Relaxed structures from a DFT study of an O vacancy near the interface of SiO2 on Si(110)

They can include metastable forms and reference structures, such as a clean host or a free molecule. Learned potentials proposed many of the starting structures, and made any amorphous part.

A periodic cell (H6O72Si152, charge -2), relaxed in r2SCAN:
230
Lattice="10.8886 0 0 0 11.5491 0 -0.1241 0.8352 31.0585" pbc="T T T"
Si 1.454 4.08 0.258
Si 1.519 0.359 0.633
Si 7.928 2.194 0.65
Si 2.832 6.026 0.597
Si 7.974 6.122 0.641
Si 2.909 2.26 0.732
Si 1.447 7.921 0.663
Si 2.736 9.899 0.704
Si 6.639 0.241 0.834
Si 8.087 9.964 0.811
Si 6.683 4.176 0.855
Si 6.703 8.076 0.86
Si 0.037 4.133 2.299
Si 9.508 2.23 2.432
Si 9.541 6.071 2.426
Si 0.026 0.333 2.494
Si 0.012 7.989 2.541
Si 4.045 6.058 2.64
Si 9.559 9.942 2.616
Si 5.348 0.295 2.749
Si 4.005 9.921 2.688
Si 4.053 2.259 2.761
Si 5.407 4.162 2.78
Si 5.373 8.014 2.753
Si 8.191 2.228 4.44
Si 1.295 4.151 4.393
Si 8.203 6.064 4.438
Si 1.308 0.318 4.498
Si 2.656 6.067 4.524
Si 1.31 7.993 4.521
Si 8.174 9.922 4.535
Si 6.821 0.305 4.564
Si 2.648 2.241 4.595
Si 6.845 4.152 4.598
Si 6.829 7.987 4.578
Si 2.643 9.927 4.571
Si 10.852 0.289 6.439
Si 9.502 2.221 6.403
Si 10.859 4.144 6.362
Si 4.052 6.049 6.438
Si 9.502 6.067 6.411
Si 5.422 0.284 6.468
Si 4.057 2.219 6.48
Si 5.432 4.131 6.478
Si 5.424 7.97 6.473
Si 10.855 7.984 6.455
Si 4.059 9.909 6.464
Si 9.501 9.915 6.475
Si 8.13 2.192 8.334
Si 1.33 4.124 8.312
Si 8.129 6.045 8.333
Si 1.336 0.267 8.368
Si 6.769 0.273 8.394
Si 2.688 2.192 8.386
Si 6.775 4.123 8.399
Si 2.694 6.039 8.355
Si 1.341 7.971 8.375
Si 6.767 7.968 8.405
Si 2.701 9.891 8.387
Si 8.123 9.892 8.381
Si 10.841 4.1 10.243
Si 4.038 2.18 10.313
Si 9.489 2.176 10.26
Si 5.399 4.1 10.311
Si 4.045 6.033 10.291
Si 9.49 6.035 10.259
Si -0.035 7.951 10.293
Si 5.401 7.953 10.326
Si 4.042 9.88 10.327
Si 9.49 9.874 10.295
Si -0.042 11.796 10.277
Si 5.398 11.803 10.303
Si 2.658 2.157 12.21
Si 8.122 2.156 12.173
Si 1.308 4.095 12.18
Si 6.766 4.09 12.226
Si 2.673 6.012 12.202
Si 8.123 6.013 12.181
Si 1.309 7.939 12.24
Si 8.13 9.852 12.217
Si 1.307 11.781 12.216
Si 6.766 11.779 12.219
Si 6.758 7.945 12.261
Si 2.673 9.857 12.253
Si 4.043 2.128 14.111
Si 9.495 2.141 14.08
Si -0.054 4.074 14.099
Si 5.379 4.058 14.133
Si 4.048 6.01 14.115
Si 9.469 6.007 14.104
Si -0.052 11.759 14.147
Si 5.391 11.763 14.136
Si -0.053 7.923 14.174
Si 5.381 7.936 14.195
Si 9.467 9.84 14.16
Si 4.008 9.851 14.214
Si 1.427 4.046 15.945
Si 8.176 2.143 16.011
Si 6.748 4.037 16.047
Si 2.688 6.006 16.018
Si 8.041 5.993 15.972
Si 8.044 9.847 16.043
Si 2.742 2.103 16.055
Si 1.273 7.914 16.144
Si 1.294 11.79 16.09
Si 6.75 11.797 16.056
Si 6.669 7.929 16.184
Si 2.647 9.843 16.169
Si 0.143 4.138 17.846
Si 9.471 5.886 17.794
Si 9.6 2.276 17.91
Si 9.386 9.914 17.943
Si 4.091 2.126 18.004
Si 5.431 4.053 18.011
Si 4.007 5.932 17.96
Si 10.65 7.912 17.99
Si 5.441 11.748 18.01
Si 10.809 11.771 18.015
Si 5.259 7.889 18.157
Si 3.964 9.93 18.164
O 8.57 2.701 19.141
O 8.565 5.462 19.125
H 3.187 2.134 19.197
O 0.959 4.291 19.3
O 3.066 5.893 19.318
O 6.348 4.074 19.403
O 8.521 10.051 19.36
O 0.822 11.569 19.391
O 6.413 11.675 19.356
O 6.071 7.633 19.604
O 3.102 10.249 19.561
Si 7.937 4.084 19.702
Si 1.863 5.295 20.199
Si 0.249 7.891 20.271
Si 1.729 10.63 20.348
Si 7.431 10.815 20.264
O 1 6.532 20.783
O 1.023 9.236 20.764
H 9.815 7.913 20.928
Si 6.101 8.153 21.123
O 6.659 9.672 21.124
O 8.297 4.078 21.263
O 8.113 11.843 21.324
O 2.462 4.496 21.467
O 1.907 11.45 21.73
O 4.621 8.188 21.807
O 6.97 7.177 22.112
O 4.937 3.954 22.339
O 3.063 2.093 22.38
Si 3.338 3.68 22.518
Si 8.723 4.581 22.714
Si 7.715 0.815 22.803
O 6.627 2.002 22.754
O 9.193 6.14 22.773
Si 2.048 0.965 22.933
O 9.945 3.709 23.286
Si 8.119 7.252 23.271
O 0.682 1.677 23.444
Si 6.083 3.395 23.352
Si 4.436 8.32 23.409
O 8.413 8.853 23.431
O 9.009 1.277 23.642
O 7.349 4.382 23.579
O 7.003 11.153 23.574
O 3.197 9.271 23.767
Si 10.205 2.292 24.028
O 4.089 6.857 24.034
O 2.956 4.065 24.058
O 5.816 8.902 24.051
Si 7.227 9.695 24.188
O 2.662 11.764 24.235
O 0.779 10.051 24.637
O 5.353 3.22 24.798
O 7.908 6.836 24.847
H 0.35 9.213 24.821
Si 2.378 10.258 24.757
Si 3.929 3.785 25.335
O 10.193 2.565 25.64
Si 3.646 6.67 25.587
O 7.621 9.914 25.742
O 2.041 6.836 25.789
O 10.357 7.163 25.997
O 4.109 5.207 26.099
Si 8.869 6.49 26.11
H 6.736 0.72 26.232
O 9.154 4.901 26.183
O 3.267 2.688 26.297
O 2.883 10.03 26.281
O 4.394 7.852 26.381
Si 9.562 3.475 26.836
Si 6.804 10.904 26.753
Si 0.846 7.041 26.858
O 5.33 10.305 26.914
Si 4.099 9.298 27.055
O 8.153 7.071 27.43
O 8.209 2.827 27.456
O 1.364 1.388 27.602
Si 2.663 2.333 27.742
O 1.074 8.407 27.671
O 0.845 5.897 27.986
O 10.55 3.669 28.124
O 7.497 10.899 28.209
O 9.868 12.084 28.356
O 2.242 3.715 28.483
O 9.718 9.484 28.46
O 3.752 1.514 28.617
O 3.887 8.952 28.618
O 7.367 4.984 28.684
O 5.959 2.843 28.835
Si 7.473 3.388 28.79
Si 0.869 4.521 28.849
Si 7.425 6.581 28.784
O 5.924 7.189 28.845
Si 0.54 12.194 28.775
Si 0.387 9.253 28.851
O 1.129 10.691 28.928
Si 8.945 10.847 28.879
Si 4.777 8.036 29.626
Si 4.827 2.075 29.691
O 8.324 2.977 30.112
O 8.313 7.002 30.08
O 0.665 1.398 30.198
O 0.471 8.564 30.3
O 3.766 7.024 30.38
O 5.544 0.904 30.535
O 8.857 10.905 30.479
O 5.53 9.034 30.637
H 3.544 10.748 30.612
O 4.033 3.065 30.688
H 5.612 5.069 30.768

A periodic cell (H6O72Si152, charge +2), relaxed in r2SCAN:
230
Lattice="10.8886 0 0 0 11.5491 0 -0.1241 0.8352 31.0585" pbc="T T T"
Si 1.425 4.033 0.216
Si 1.494 0.318 0.59
Si 7.901 2.14 0.619
Si 2.805 5.969 0.563
Si 7.939 6.074 0.618
Si 1.417 7.875 0.62
Si 2.888 2.216 0.701
Si 2.707 9.849 0.665
Si 6.6 0.191 0.808
Si 6.648 4.127 0.826
Si 6.664 8.035 0.831
Si 8.065 9.917 0.773
Si 0.019 4.084 2.259
Si 9.482 2.186 2.401
Si 9.507 6.021 2.408
Si 0.003 0.277 2.466
Si 10.875 7.933 2.513
Si 4.013 6.016 2.613
Si 9.527 9.894 2.592
Si 5.315 0.235 2.732
Si 4.019 2.21 2.738
Si 5.347 7.961 2.737
Si 3.964 9.872 2.658
Si 5.378 4.105 2.754
Si 8.17 2.178 4.414
Si 1.259 4.114 4.353
Si 8.182 6.017 4.419
Si 1.276 0.271 4.475
Si 6.791 0.264 4.54
Si 2.639 6.013 4.5
Si 1.277 7.95 4.496
Si 8.158 9.875 4.519
Si 2.621 2.189 4.576
Si 6.812 4.116 4.571
Si 6.798 7.949 4.561
Si 2.624 9.872 4.555
Si 10.845 4.103 6.344
Si 10.842 0.25 6.426
Si 9.48 2.19 6.382
Si 4.032 6.032 6.421
Si 9.481 6.039 6.395
Si 10.845 7.946 6.444
Si 4.038 9.888 6.447
Si 5.413 0.259 6.453
Si 4.034 2.198 6.46
Si 5.421 4.103 6.466
Si 5.413 7.944 6.465
Si 9.481 9.886 6.458
Si 8.133 2.178 8.329
Si 1.317 4.118 8.301
Si 8.13 6.028 8.335
Si 1.323 0.267 8.355
Si 6.758 0.268 8.381
Si 2.691 2.182 8.383
Si 6.762 4.117 8.392
Si 2.694 6.026 8.355
Si 1.325 7.966 8.37
Si 6.754 7.963 8.4
Si 2.699 9.878 8.388
Si 8.125 9.875 8.382
Si -0.029 4.109 10.247
Si 4.041 2.194 10.313
Si 9.491 2.192 10.259
Si 5.414 4.106 10.319
Si 4.044 6.044 10.295
Si 9.489 6.048 10.265
Si -0.022 7.957 10.308
Si 5.415 7.955 10.338
Si 4.043 9.893 10.332
Si 9.491 9.89 10.302
Si -0.027 11.802 10.293
Si 5.413 11.805 10.316
Si 2.681 2.18 12.233
Si 8.14 2.182 12.193
Si 1.323 4.127 12.188
Si 6.777 4.123 12.239
Si 2.696 6.038 12.221
Si 8.143 6.04 12.198
Si 8.153 9.883 12.238
Si 1.319 11.811 12.234
Si 6.776 11.812 12.235
Si 1.325 7.973 12.256
Si 6.774 7.98 12.274
Si 2.698 9.883 12.274
Si 4.061 2.183 14.136
Si 9.513 2.191 14.1
Si -0.022 4.112 14.122
Si 4.076 6.065 14.134
Si 9.494 6.058 14.125
Si 5.412 4.102 14.163
Si -0.018 7.965 14.2
Si 5.419 7.981 14.217
Si 4.032 9.901 14.235
Si 9.492 9.889 14.181
Si -0.021 11.806 14.174
Si 5.42 11.809 14.165
Si 8.211 2.195 16.036
Si 1.455 4.107 15.964
Si 8.073 6.041 15.993
Si 2.723 6.059 16.039
Si 2.776 2.157 16.089
Si 6.774 4.093 16.079
Si 8.081 9.895 16.068
Si 1.323 11.846 16.116
Si 6.781 11.854 16.08
Si 1.3 7.968 16.175
Si 6.701 7.986 16.208
Si 2.679 9.894 16.197
Si 9.499 5.941 17.823
Si 9.63 2.328 17.943
Si 0.177 4.188 17.877
Si 4.122 2.176 18.042
Si 4.028 5.987 17.991
Si 10.684 7.957 18.023
Si 9.416 9.96 17.98
Si 5.478 11.795 18.047
Si 5.457 4.108 18.055
Si -0.047 11.818 18.056
Si 5.292 7.936 18.191
Si 3.997 9.977 18.197
O 8.571 2.758 19.129
O 8.583 5.513 19.127
H 3.201 2.169 19.218
O 1.003 4.339 19.304
O 3.069 5.966 19.32
O 6.373 4.139 19.43
O 8.538 10.081 19.368
O 0.868 11.61 19.403
O 6.463 11.721 19.36
O 6.102 7.668 19.611
O 3.128 10.289 19.568
Si 7.964 4.139 19.739
Si 1.897 5.338 20.234
Si 0.27 7.928 20.324
Si 7.456 10.846 20.297
Si 1.764 10.67 20.382
O 1.012 6.563 20.804
O 1.052 9.274 20.768
H 9.822 7.957 20.942
Si 6.117 8.178 21.149
O 6.662 9.704 21.119
O 8.361 4.119 21.276
O 8.149 11.868 21.337
O 2.515 4.527 21.467
O 1.946 11.483 21.748
O 4.63 8.201 21.802
O 6.998 7.2 22.108
O 4.975 3.979 22.348
O 3.1 2.118 22.371
Si 3.38 3.702 22.531
Si 8.763 4.609 22.748
Si 7.746 0.838 22.825
O 6.663 2.026 22.753
O 9.218 6.172 22.797
Si 2.093 0.999 22.959
O 9.985 3.734 23.307
Si 8.128 7.272 23.292
Si 6.115 3.412 23.367
Si 4.435 8.332 23.41
O 0.725 1.705 23.457
O 8.418 8.871 23.46
O 9.049 1.294 23.645
O 7.382 4.399 23.588
O 7.029 11.174 23.585
O 3.188 9.277 23.76
Si 10.242 2.307 24.035
O 4.099 6.863 24.026
O 5.815 8.927 24.04
O 2.98 4.077 24.065
Si 7.225 9.716 24.207
O 2.711 11.785 24.249
O 0.78 10.112 24.604
H 0.34 9.266 24.713
Si 2.381 10.278 24.747
O 5.378 3.228 24.808
O 7.888 6.84 24.857
Si 3.952 3.791 25.341
O 10.218 2.562 25.65
Si 3.653 6.667 25.577
O 2.045 6.825 25.774
O 7.583 9.925 25.77
O 10.347 7.128 25.991
O 4.123 5.213 26.108
Si 8.856 6.472 26.104
O 9.12 4.881 26.184
H 6.683 0.731 26.263
O 3.28 2.69 26.299
O 2.856 10.022 26.28
O 4.393 7.853 26.377
Si 9.547 3.459 26.822
Si 0.845 7.022 26.83
Si 6.76 10.913 26.774
O 5.293 10.309 26.973
Si 4.069 9.289 27.053
O 8.2 2.796 27.446
O 8.147 7.044 27.437
O 1.355 1.357 27.583
Si 2.654 2.303 27.718
O 1.055 8.385 27.657
O 0.862 5.881 27.976
O 10.521 3.655 28.129
O 7.461 10.903 28.236
O 9.85 12.062 28.342
O 2.227 3.669 28.499
O 9.686 9.458 28.462
O 3.726 1.473 28.613
O 3.839 8.909 28.617
O 7.355 4.947 28.721
Si 0.524 12.162 28.743
O 5.952 2.799 28.845
Si 7.464 3.349 28.771
Si 0.859 4.495 28.8
Si 7.41 6.547 28.769
Si 0.358 9.224 28.825
O 5.908 7.148 28.854
O 1.103 10.659 28.946
Si 8.923 10.831 28.859
Si 4.741 7.989 29.596
Si 4.808 2.029 29.667
O 8.309 2.925 30.107
O 8.29 6.974 30.084
O 0.641 1.368 30.179
O 0.441 8.515 30.28
O 3.745 6.966 30.372
O 5.506 0.85 30.53
O 8.852 10.891 30.476
O 5.473 8.981 30.643
H 3.538 10.705 30.594
O 4.027 3.014 30.695
H 5.563 5.01 30.756

A periodic cell (H6O72Si152, charge -1, net moment 1 μB), relaxed in r2SCAN:
230
Lattice="10.8886 0 0 0 11.5491 0 -0.1241 0.8352 31.0585" pbc="T T T"
Si 1.442 4.054 0.251
Si 1.504 0.334 0.622
Si 7.909 2.167 0.641
Si 2.816 6.002 0.588
Si 7.952 6.095 0.637
Si 2.895 2.234 0.725
Si 1.428 7.895 0.65
Si 2.717 9.872 0.695
Si 6.62 0.211 0.824
Si 6.663 4.147 0.847
Si 8.071 9.937 0.8
Si 6.683 8.05 0.852
Si 0.021 4.108 2.29
Si 9.493 2.203 2.422
Si 9.521 6.042 2.422
Si 0.009 0.304 2.487
Si -0.007 7.961 2.532
Si 4.027 6.03 2.633
Si 9.541 9.913 2.609
Si 5.329 0.264 2.743
Si 5.355 7.986 2.748
Si 3.985 9.892 2.68
Si 4.035 2.229 2.755
Si 5.387 4.134 2.772
Si 8.176 2.204 4.435
Si 1.276 4.127 4.381
Si 8.187 6.041 4.435
Si 1.291 0.289 4.494
Si 2.642 6.042 4.517
Si 1.293 7.967 4.513
Si 8.162 9.899 4.531
Si 6.806 0.279 4.554
Si 2.629 2.216 4.589
Si 6.827 4.128 4.586
Si 6.813 7.963 4.57
Si 2.628 9.901 4.566
Si 10.842 0.272 6.437
Si 9.491 2.201 6.399
Si 10.846 4.125 6.359
Si 4.043 6.036 6.43
Si 9.491 6.049 6.405
Si 5.414 0.274 6.461
Si 4.047 2.205 6.472
Si 5.423 4.12 6.475
Si 5.415 7.959 6.469
Si 10.846 7.967 6.451
Si 4.05 9.895 6.456
Si 9.491 9.896 6.469
Si 8.126 2.189 8.333
Si 1.325 4.117 8.308
Si 8.125 6.04 8.336
Si 1.333 0.263 8.361
Si 6.764 0.267 8.387
Si 2.687 2.19 8.384
Si 6.769 4.117 8.395
Si 2.692 6.035 8.355
Si 1.336 7.964 8.37
Si 6.761 7.962 8.401
Si 2.698 9.887 8.386
Si 8.119 9.887 8.381
Si 10.846 4.108 10.243
Si 4.041 2.184 10.311
Si 9.492 2.181 10.257
Si 5.403 4.106 10.313
Si 4.046 6.035 10.291
Si 9.492 6.039 10.26
Si -0.03 7.956 10.297
Si 5.405 7.957 10.33
Si 4.045 9.882 10.325
Si 9.494 9.878 10.294
Si -0.037 11.802 10.281
Si 5.402 11.807 10.306
Si 2.666 2.173 12.216
Si 8.13 2.171 12.179
Si 1.315 4.11 12.18
Si 6.773 4.104 12.227
Si 2.683 6.028 12.208
Si 8.133 6.029 12.188
Si 1.319 7.954 12.241
Si 8.142 9.869 12.22
Si 1.315 11.793 12.219
Si 6.774 11.791 12.22
Si 6.769 7.96 12.261
Si 2.684 9.874 12.256
Si 4.055 2.154 14.115
Si 9.507 2.164 14.084
Si -0.039 4.096 14.107
Si 5.396 4.084 14.141
Si 4.065 6.037 14.119
Si 9.485 6.031 14.11
Si 5.405 11.791 14.141
Si -0.035 7.948 14.18
Si 5.399 7.963 14.199
Si 4.023 9.875 14.214
Si 9.482 9.863 14.162
Si -0.037 11.785 14.152
Si 1.445 4.075 15.948
Si 8.195 2.172 16.017
Si 2.706 6.035 16.023
Si 8.06 6.022 15.98
Si 8.063 9.876 16.049
Si 2.761 2.133 16.062
Si 6.767 4.066 16.053
Si 1.291 7.941 16.15
Si 1.312 11.818 16.095
Si 6.768 11.826 16.06
Si 6.688 7.959 16.188
Si 2.664 9.871 16.175
Si 9.489 5.912 17.803
Si 9.62 2.303 17.917
Si 0.162 4.166 17.851
Si 4.111 2.154 18.012
Si 5.449 4.083 18.019
Si 4.022 5.959 17.966
Si 10.668 7.938 17.999
Si 9.403 9.938 17.951
Si -0.062 11.797 18.025
Si 5.46 11.774 18.019
Si 5.275 7.915 18.164
Si 3.983 9.956 18.17
O 8.581 2.729 19.137
O 8.583 5.489 19.13
H 3.203 2.162 19.201
O 0.983 4.314 19.298
O 3.08 5.922 19.32
O 6.365 4.105 19.407
O 8.534 10.07 19.36
O 0.843 11.591 19.393
O 6.433 11.697 19.357
O 6.084 7.649 19.605
O 3.119 10.274 19.56
Si 7.954 4.111 19.712
Si 1.883 5.316 20.207
Si 0.264 7.91 20.283
Si 7.443 10.831 20.272
Si 1.747 10.651 20.354
O 1.014 6.55 20.786
O 1.042 9.255 20.761
H 9.828 7.934 20.934
Si 6.11 8.166 21.129
O 6.666 9.687 21.12
O 8.317 4.095 21.268
O 8.126 11.855 21.33
O 2.482 4.511 21.467
O 1.923 11.466 21.734
O 4.628 8.197 21.805
O 6.982 7.188 22.111
O 4.949 3.964 22.343
O 3.075 2.105 22.38
Si 3.351 3.691 22.523
Si 8.735 4.591 22.726
Si 7.724 0.823 22.811
O 6.637 2.01 22.757
O 9.201 6.151 22.784
Si 2.062 0.978 22.941
O 9.957 3.717 23.294
Si 8.122 7.26 23.28
O 0.694 1.686 23.448
Si 6.092 3.401 23.359
Si 4.437 8.325 23.409
O 8.416 8.859 23.444
O 9.02 1.283 23.646
O 7.359 4.387 23.584
O 7.011 11.16 23.578
O 3.196 9.275 23.764
Si 10.215 2.297 24.032
O 4.089 6.859 24.029
O 5.816 8.91 24.049
O 2.962 4.071 24.061
Si 7.226 9.702 24.196
O 2.676 11.772 24.24
O 0.778 10.069 24.624
O 5.357 3.222 24.803
H 0.345 9.228 24.788
Si 2.378 10.265 24.753
O 7.899 6.837 24.852
Si 3.932 3.786 25.338
O 10.2 2.563 25.645
Si 3.644 6.668 25.581
O 2.038 6.829 25.782
O 7.608 9.918 25.753
O 10.35 7.145 25.998
O 4.112 5.209 26.101
Si 8.86 6.48 26.111
H 6.715 0.722 26.247
O 9.136 4.89 26.184
O 3.265 2.689 26.298
O 2.872 10.027 26.28
O 4.39 7.851 26.377
Si 9.553 3.466 26.834
Si 6.787 10.905 26.763
Si 0.843 7.029 26.85
O 5.315 10.303 26.933
Si 4.086 9.292 27.055
O 8.145 7.056 27.435
O 8.203 2.81 27.453
O 1.354 1.375 27.596
Si 2.654 2.319 27.735
O 1.066 8.395 27.666
O 0.851 5.886 27.983
O 10.535 3.663 28.128
O 7.481 10.896 28.221
O 9.856 12.071 28.355
O 2.232 3.695 28.49
O 9.704 9.47 28.455
O 3.739 1.493 28.611
O 3.868 8.932 28.617
O 7.356 4.962 28.692
O 5.95 2.82 28.836
Si 7.464 3.366 28.785
Si 0.861 4.508 28.839
Si 7.413 6.561 28.781
O 5.911 7.166 28.847
Si 0.374 9.238 28.841
Si 0.53 12.178 28.766
O 1.117 10.675 28.93
Si 8.934 10.834 28.875
Si 4.759 8.012 29.618
Si 4.814 2.05 29.683
O 8.311 2.948 30.111
O 8.298 6.98 30.084
O 0.652 1.381 30.193
O 0.454 8.542 30.291
O 3.751 6.999 30.377
O 5.527 0.876 30.53
O 8.852 10.884 30.48
O 5.507 9.009 30.637
H 3.531 10.718 30.608
O 4.022 3.035 30.69
H 5.59 5.041 30.764

A periodic cell (H6O72Si152), relaxed in r2SCAN:
230
Lattice="10.8886 0 0 0 11.5491 0 -0.1241 0.8352 31.0585" pbc="T T T"
Si 1.431 4.033 0.24
Si 1.494 0.315 0.61
Si 7.896 2.145 0.632
Si 2.802 5.981 0.578
Si 7.936 6.075 0.631
Si 1.415 7.875 0.637
Si 2.884 2.214 0.716
Si 2.703 9.852 0.683
Si 6.607 0.189 0.815
Si 6.649 4.124 0.837
Si 6.669 8.03 0.842
Si 8.06 9.916 0.788
Si 0.011 4.089 2.28
Si 9.482 2.182 2.412
Si 9.508 6.019 2.416
Si -0.003 0.282 2.479
Si 10.869 7.939 2.523
Si 4.013 6.009 2.624
Si 9.529 9.89 2.6
Si 5.315 0.241 2.735
Si 4.023 2.206 2.748
Si 5.341 7.965 2.74
Si 3.97 9.869 2.67
Si 5.372 4.112 2.763
Si 8.165 2.185 4.428
Si 1.261 4.108 4.371
Si 8.176 6.022 4.429
Si 1.277 0.268 4.488
Si 6.794 0.259 4.544
Si 2.631 6.022 4.509
Si 1.28 7.946 4.504
Si 8.152 9.88 4.526
Si 2.616 2.196 4.582
Si 6.814 4.109 4.575
Si 6.8 7.944 4.561
Si 2.617 9.881 4.559
Si 10.835 0.26 6.433
Si 9.482 2.184 6.393
Si 10.836 4.111 6.356
Si 4.036 6.025 6.421
Si 9.482 6.035 6.4
Si 10.838 7.955 6.446
Si 4.042 9.883 6.446
Si 5.408 0.265 6.453
Si 4.038 2.193 6.463
Si 5.416 4.11 6.469
Si 5.408 7.95 6.464
Si 9.483 9.881 6.462
Si 8.123 2.188 8.333
Si 1.321 4.112 8.305
Si 8.122 6.038 8.338
Si 1.329 0.26 8.355
Si 6.759 0.263 8.381
Si 2.687 2.189 8.382
Si 6.763 4.112 8.392
Si 2.69 6.033 8.355
Si 1.331 7.959 8.365
Si 6.755 7.958 8.397
Si 2.695 9.884 8.384
Si 8.117 9.884 8.38
Si -0.037 4.116 10.245
Si 4.042 2.189 10.31
Si 9.493 2.186 10.255
Si 5.407 4.114 10.316
Si 4.046 6.038 10.291
Si 9.492 6.043 10.26
Si -0.026 7.962 10.299
Si 5.41 7.962 10.333
Si 4.047 9.885 10.324
Si 9.496 9.883 10.292
Si -0.032 11.808 10.284
Si 5.406 11.812 10.31
Si 2.672 2.188 12.223
Si 8.137 2.186 12.186
Si 1.321 4.122 12.183
Si 6.78 4.117 12.23
Si 2.691 6.043 12.214
Si 8.141 6.044 12.194
Si 1.327 7.967 12.244
Si 8.151 9.886 12.225
Si 1.321 11.805 12.223
Si 6.781 11.802 12.223
Si 6.777 7.973 12.263
Si 2.693 9.89 12.261
Si 4.064 2.175 14.121
Si 9.516 2.184 14.091
Si -0.027 4.115 14.116
Si 4.077 6.06 14.124
Si 9.496 6.052 14.118
Si 5.417 11.814 14.147
Si 5.408 4.105 14.15
Si -0.022 7.968 14.188
Si 5.414 7.985 14.204
Si 4.034 9.895 14.217
Si 9.493 9.882 14.166
Si -0.025 11.806 14.158
Si 8.208 2.194 16.025
Si 1.459 4.098 15.954
Si 8.073 6.045 15.989
Si 2.719 6.058 16.029
Si 2.774 2.156 16.071
Si 6.78 4.088 16.062
Si 8.076 9.898 16.055
Si 1.325 11.84 16.102
Si 6.781 11.847 16.065
Si 1.304 7.962 16.158
Si 6.702 7.981 16.194
Si 2.677 9.893 16.181
Si 9.502 5.933 17.812
Si 9.633 2.324 17.926
Si 0.175 4.186 17.859
Si 4.125 2.174 18.022
Si 5.46 4.105 18.029
Si 4.032 5.98 17.974
Si 10.681 7.957 18.008
Si 9.416 9.955 17.96
Si -0.05 11.815 18.036
Si 5.473 11.794 18.028
Si 5.288 7.934 18.173
Si 3.998 9.975 18.178
O 8.588 2.752 19.134
O 8.593 5.509 19.133
H 3.212 2.182 19.206
O 1 4.331 19.298
O 3.086 5.946 19.32
O 6.376 4.129 19.412
O 8.542 10.082 19.361
O 0.859 11.606 19.395
O 6.45 11.713 19.358
O 6.095 7.662 19.606
O 3.131 10.291 19.56
Si 7.965 4.132 19.722
Si 1.897 5.33 20.215
Si 0.275 7.923 20.296
Si 7.453 10.841 20.28
Si 1.761 10.665 20.362
O 1.023 6.561 20.792
O 1.056 9.268 20.76
H 9.836 7.948 20.939
Si 6.116 8.175 21.136
O 6.669 9.697 21.117
O 8.332 4.111 21.273
O 8.138 11.863 21.334
O 2.5 4.521 21.465
O 1.936 11.476 21.739
O 4.632 8.202 21.803
O 6.991 7.196 22.11
O 4.962 3.971 22.347
O 3.087 2.112 22.378
Si 3.364 3.698 22.526
Si 8.745 4.599 22.737
Si 7.734 0.828 22.818
O 6.648 2.016 22.759
O 9.208 6.16 22.794
Si 2.076 0.989 22.949
O 9.967 3.722 23.3
Si 8.124 7.265 23.288
Si 6.101 3.404 23.365
Si 4.436 8.328 23.408
O 0.707 1.695 23.451
O 8.417 8.864 23.456
O 9.032 1.286 23.648
O 7.369 4.391 23.59
O 7.018 11.165 23.581
O 3.193 9.277 23.76
Si 10.226 2.3 24.034
O 4.09 6.861 24.025
O 5.815 8.916 24.047
O 2.969 4.075 24.061
Si 7.224 9.708 24.204
O 2.688 11.777 24.244
O 0.778 10.085 24.612
O 5.363 3.223 24.806
H 0.34 9.246 24.764
Si 2.378 10.269 24.75
O 7.89 6.837 24.856
Si 3.937 3.787 25.34
O 10.207 2.561 25.648
Si 3.644 6.666 25.577
O 2.037 6.823 25.778
O 7.594 9.922 25.764
O 10.344 7.131 25.997
O 4.114 5.209 26.103
Si 8.853 6.471 26.11
O 9.124 4.88 26.184
H 6.69 0.723 26.257
O 3.264 2.688 26.297
O 2.863 10.022 26.279
O 4.388 7.85 26.373
Si 9.546 3.459 26.831
Si 0.84 7.019 26.843
Si 6.769 10.906 26.772
O 5.301 10.299 26.957
Si 4.074 9.286 27.056
O 8.197 2.796 27.449
O 8.141 7.043 27.438
O 1.348 1.363 27.589
Si 2.648 2.307 27.727
O 1.057 8.385 27.661
O 0.852 5.877 27.979
O 10.523 3.656 28.13
O 7.468 10.899 28.23
O 9.849 12.062 28.352
O 2.225 3.678 28.494
O 9.692 9.461 28.45
O 3.728 1.478 28.607
O 3.848 8.91 28.616
O 7.35 4.945 28.7
O 5.944 2.802 28.837
Si 7.458 3.349 28.779
Si 0.855 4.497 28.827
Si 7.405 6.544 28.778
O 5.902 7.147 28.848
Si 0.361 9.226 28.832
Si 0.523 12.166 28.757
O 1.106 10.662 28.932
Si 8.925 10.826 28.87
Si 4.745 7.992 29.61
Si 4.805 2.032 29.675
O 8.303 2.925 30.109
O 8.288 6.963 30.085
O 0.645 1.369 30.187
O 0.439 8.526 30.284
O 3.743 6.975 30.376
O 5.513 0.855 30.526
O 8.849 10.871 30.479
O 5.488 8.989 30.636
H 3.524 10.696 30.602
O 4.016 3.013 30.691
H 5.572 5.018 30.759
